Relaxed structures: P4/nmm SrTiN2(001) on P213 ZrOS(100)

2 cells of SrTiN2(001) on 1 of ZrOS(100), with [1-10] along [010]; the film is strained by +4.1% and +4.1% in the plane and −2.6% along its normal. The learned potential PET-MAD placed the film on the substrate, for up to three pairs of terminations. DFT then relaxed up to 6 Å on each side of the interface, with the rest of the substrate held and the rest of the film rigid, and the same atoms of each slab alone.

The interface (24 N, 14 O, 14 S, 12 Sr, 12 Ti and 14 Zr atoms), relaxed in r2SCAN+rVV10:
90
Lattice="5.708 0 0 0 5.708 0 0 0 53.76" pbc="T T F"
O 0.837 0.576 6.661
Zr 4.854 1.415 6.829
S 3.427 5.129 6.759
O 3.295 2.33 7.81
S 0.43 3.29 7.766
Zr 1.885 0.961 8.299
Zr 3.895 3.849 9.074
S 5.213 0.503 9.524
O 2.337 5.128 9.599
S 2.393 2.365 10.62
O 5.17 3.416 10.668
Zr 1.05 4.66 11.137
Zr 4.686 1.832 11.925
O 0.54 0.54 12.408
S 3.327 5.235 12.475
S 0.473 3.327 13.421
O 3.394 2.314 13.488
Zr 1.832 1.022 13.97
Zr 3.876 3.876 14.78
S 5.235 0.473 15.329
O 2.314 5.168 15.262
S 2.381 2.381 16.275
O 5.168 3.394 16.342
Zr 1.022 4.686 16.824
Zr 4.686 1.832 17.634
O 0.54 0.54 18.116
S 3.327 5.235 18.183
S 0.473 3.327 19.129
O 3.394 2.314 19.196
Zr 1.832 1.022 19.678
Zr 3.885 3.885 20.485
S 5.236 0.485 21.016
O 2.317 5.16 20.959
S 2.371 2.366 22.013
O 5.176 3.426 22.035
Zr 1.032 4.72 22.544
Zr 4.687 1.87 23.313
O 0.388 0.503 23.869
S 3.246 5.191 23.948
S 0.558 3.36 24.784
Zr 1.941 1.301 25.032
O 3.659 2.245 25.02
Sr 4.829 1.37 27.043
Sr 2.291 4.13 26.975
N 1.889 1.112 27.095
N 4.784 4.312 27.351
Ti 1.944 1.251 29.02
Ti 4.839 4.177 29.059
N 0.558 2.667 29.643
N 3.359 2.68 29.579
N 0.557 5.59 29.733
N 3.35 5.587 29.694
Ti 4.812 1.286 30.286
Ti 1.959 4.131 30.28
Sr 1.957 1.283 32.147
N 4.811 1.279 32.088
N 1.957 4.133 32.088
Sr 4.811 4.137 32.147
Sr 4.81 1.283 34.634
Sr 1.956 4.137 34.634
N 1.958 1.278 34.694
N 4.812 4.133 34.694
Ti 1.956 1.28 36.504
Ti 4.809 4.134 36.504
N 0.53 2.706 37.138
N 3.384 2.707 37.14
N 0.529 5.561 37.14
N 3.384 5.56 37.138
Ti 4.81 1.281 37.773
Ti 1.956 4.135 37.773
Sr 1.957 1.283 39.64
N 4.811 1.279 39.581
N 1.957 4.133 39.581
Sr 4.811 4.137 39.64
Sr 4.81 1.283 42.127
Sr 1.956 4.137 42.127
N 1.958 1.278 42.187
N 4.812 4.133 42.187
Ti 1.957 1.28 43.997
Ti 4.811 4.134 43.997
N 0.528 2.707 44.628
N 3.382 2.707 44.628
N 0.528 5.561 44.628
N 3.382 5.561 44.628
Ti 4.813 1.281 45.257
Ti 1.959 4.135 45.257
Sr 1.965 1.289 47.14
N 4.813 1.275 47.056
N 1.959 4.129 47.056
Sr 4.819 4.143 47.14

The strained slab of P4/nmm SrTiN2(001) alone (24 N, 12 Sr and 12 Ti atoms), relaxed in r2SCAN+rVV10:
48
Lattice="5.708 0 0 0 5.708 0 0 0 33.6" pbc="T T F"
Sr 4.822 1.304 6.816
Sr 1.968 4.155 6.816
N 1.974 1.285 6.88
N 4.827 4.136 6.88
Ti 1.973 1.288 8.669
Ti 4.826 4.142 8.669
N 0.545 2.713 9.307
N 3.4 2.713 9.306
N 0.546 5.567 9.308
N 3.399 5.567 9.307
Ti 4.827 1.286 9.948
Ti 1.973 4.141 9.948
N 4.828 1.285 11.749
N 1.974 4.139 11.749
Sr 1.973 1.288 11.808
Sr 4.827 4.143 11.808
Sr 4.826 1.288 14.295
Sr 1.972 4.142 14.295
N 1.974 1.284 14.355
N 4.829 4.138 14.355
Ti 1.972 1.285 16.165
Ti 4.826 4.139 16.165
N 0.546 2.711 16.799
N 3.4 2.712 16.801
N 0.546 5.566 16.801
N 3.401 5.565 16.799
Ti 4.827 1.286 17.434
Ti 1.973 4.141 17.434
N 4.828 1.285 19.242
N 1.974 4.139 19.242
Sr 1.973 1.288 19.301
Sr 4.827 4.143 19.301
N 1.974 1.284 21.848
Sr 4.826 1.288 21.788
Sr 1.972 4.142 21.788
N 4.829 4.138 21.848
Ti 1.974 1.285 23.658
Ti 4.827 4.139 23.658
N 0.545 2.712 24.289
N 3.398 2.712 24.289
N 0.544 5.566 24.289
N 3.399 5.566 24.289
Ti 4.829 1.287 24.918
Ti 1.975 4.141 24.918
N 4.829 1.28 26.717
N 1.975 4.134 26.717
Sr 1.982 1.294 26.801
Sr 4.836 4.148 26.801

The interface (24 N, 14 O, 14 S, 12 Sr, 12 Ti and 14 Zr atoms), relaxed in r2SCAN+rVV10:
90
Lattice="5.708 0 0 0 5.708 0 0 0 53.76" pbc="T T F"
S 2.578 2.355 6.546
O 5.412 3.293 6.704
Zr 1.189 4.28 7.389
Zr 4.662 1.896 7.937
O 0.548 0.471 8.208
S 3.433 5.222 8.459
S 0.511 3.268 9.548
O 3.439 2.306 9.557
Zr 1.829 0.99 9.843
Zr 3.849 3.899 10.82
O 2.299 5.192 11.224
S 5.26 0.463 11.298
S 2.381 2.381 12.266
O 5.168 3.394 12.333
Zr 1.022 4.686 12.815
Zr 4.686 1.832 13.625
O 0.54 0.54 14.107
S 3.327 5.235 14.174
S 0.473 3.327 15.12
O 3.394 2.314 15.187
Zr 1.832 1.022 15.669
Zr 3.876 3.876 16.479
S 5.235 0.473 17.028
O 2.314 5.168 16.961
S 2.381 2.381 17.974
O 5.168 3.394 18.041
Zr 1.022 4.686 18.523
Zr 4.686 1.832 19.333
O 0.54 0.54 19.815
S 3.327 5.235 19.882
S 0.45 3.313 20.859
O 3.402 2.333 20.95
Zr 1.839 1.028 21.338
Zr 3.898 3.841 22.307
O 2.276 5.099 22.502
S 5.229 0.43 22.637
S 2.322 2.329 23.78
O 5.166 3.309 24.002
Zr 1.019 4.67 24.086
Zr 4.596 1.534 25.067
S 3.179 5.245 25.228
O 0.333 0.22 25.499
Sr 1.746 1.401 27.135
N 4.512 1.818 27.19
Sr 4.748 4.428 27.321
N 1.566 4.032 27.437
Ti 4.531 1.574 29.089
Ti 1.689 4.287 29.135
N 0.235 0.11 29.662
N 3.14 0.12 29.658
N 0.221 2.921 29.849
N 3.134 2.918 29.832
Ti 1.676 1.498 30.378
Ti 4.533 4.372 30.391
N 1.676 1.507 32.187
Sr 4.529 1.511 32.245
Sr 1.675 4.365 32.245
N 4.53 4.361 32.187
Sr 1.674 1.511 34.733
Sr 4.528 4.365 34.733
N 4.53 1.506 34.793
N 1.676 4.36 34.793
Ti 4.528 1.507 36.603
Ti 1.674 4.361 36.603
N 0.248 0.079 37.237
N 3.102 0.08 37.239
N 0.248 2.934 37.239
N 3.102 2.933 37.237
Ti 1.675 1.509 37.872
Ti 4.529 4.363 37.872
N 1.676 1.507 39.68
Sr 4.529 1.511 39.739
Sr 1.675 4.365 39.739
N 4.53 4.361 39.68
Sr 1.674 1.511 42.226
Sr 4.528 4.365 42.226
N 4.53 1.506 42.286
N 1.676 4.36 42.286
Ti 4.529 1.508 44.096
Ti 1.675 4.362 44.096
N 0.247 0.08 44.727
N 3.1 0.08 44.727
N 0.246 2.934 44.727
N 3.101 2.934 44.727
Ti 1.677 1.509 45.356
Ti 4.531 4.363 45.356
N 1.677 1.502 47.155
Sr 4.538 1.516 47.239
Sr 1.684 4.371 47.239
N 4.531 4.356 47.155

The interface (24 N, 14 O, 14 S, 12 Sr, 12 Ti and 14 Zr atoms), relaxed in r2SCAN+rVV10:
90
Lattice="5.708 0 0 0 5.708 0 0 0 57.6" pbc="T T F"
S 5.55 0.614 7.298
O 5.296 3.346 8.316
Zr 0.767 4.808 8.849
Zr 4.797 1.88 9.476
S 3.228 5.301 9.829
O 0.475 0.588 10.205
O 3.336 2.386 10.948
S 0.463 3.357 11.109
Zr 1.879 1.055 11.601
Zr 3.884 3.859 12.342
O 2.33 5.158 12.825
S 5.209 0.477 12.942
S 2.381 2.381 13.858
O 5.168 3.394 13.926
Zr 1.022 4.686 14.408
Zr 4.686 1.832 15.217
O 0.54 0.54 15.699
S 3.327 5.235 15.767
S 0.473 3.327 16.712
O 3.394 2.314 16.779
Zr 1.832 1.022 17.262
Zr 3.876 3.876 18.071
S 5.235 0.473 18.62
O 2.314 5.168 18.553
S 2.381 2.381 19.566
O 5.168 3.394 19.634
Zr 1.022 4.686 20.116
Zr 4.686 1.832 20.925
O 0.54 0.54 21.407
S 3.327 5.235 21.475
O 3.352 2.311 22.44
S 0.46 3.33 22.463
Zr 1.823 1.007 22.987
Zr 3.807 3.834 23.758
S 5.155 0.517 24.297
O 2.32 5.164 24.301
S 2.363 2.31 25.285
O 4.964 3.409 25.39
Zr 0.844 4.605 25.635
Zr 4.897 1.795 26.904
O 0.355 0.25 27.153
S 0.888 3.28 27.705
N 4.43 1.647 29.133
Sr 1.849 1.329 29.27
Sr 4.72 4.647 29.257
N 2.205 4.636 29.514
Ti 4.651 1.702 31.06
Ti 1.908 4.504 31.195
N 0.381 0.271 31.655
N 0.367 3.071 31.688
N 3.288 0.286 31.859
N 3.29 3.076 31.856
Ti 1.833 1.672 32.401
Ti 4.695 4.537 32.402
N 1.833 1.677 34.205
N 4.688 4.531 34.205
Sr 4.687 1.681 34.263
Sr 1.833 4.535 34.263
Sr 1.832 1.681 36.751
N 4.688 1.676 36.81
N 1.834 4.53 36.81
Sr 4.686 4.535 36.751
Ti 4.686 1.677 38.62
Ti 1.832 4.531 38.62
N 0.406 0.249 39.254
N 3.26 0.251 39.257
N 0.406 3.104 39.257
N 3.26 3.103 39.254
Ti 1.832 1.679 39.889
Ti 4.686 4.533 39.889
N 1.833 1.677 41.698
N 4.688 4.531 41.698
Sr 4.687 1.681 41.756
Sr 1.833 4.535 41.756
Sr 1.832 1.681 44.244
Sr 4.686 4.535 44.244
N 4.688 1.676 44.303
N 1.834 4.53 44.303
Ti 4.687 1.678 46.113
Ti 1.833 4.532 46.113
N 0.405 0.25 46.744
N 3.258 0.25 46.744
N 0.404 3.104 46.744
N 3.259 3.104 46.744
Ti 1.835 1.679 47.373
Ti 4.689 4.533 47.373
N 1.835 1.672 49.173
N 4.689 4.527 49.173
Sr 4.696 1.687 49.257
Sr 1.842 4.541 49.257
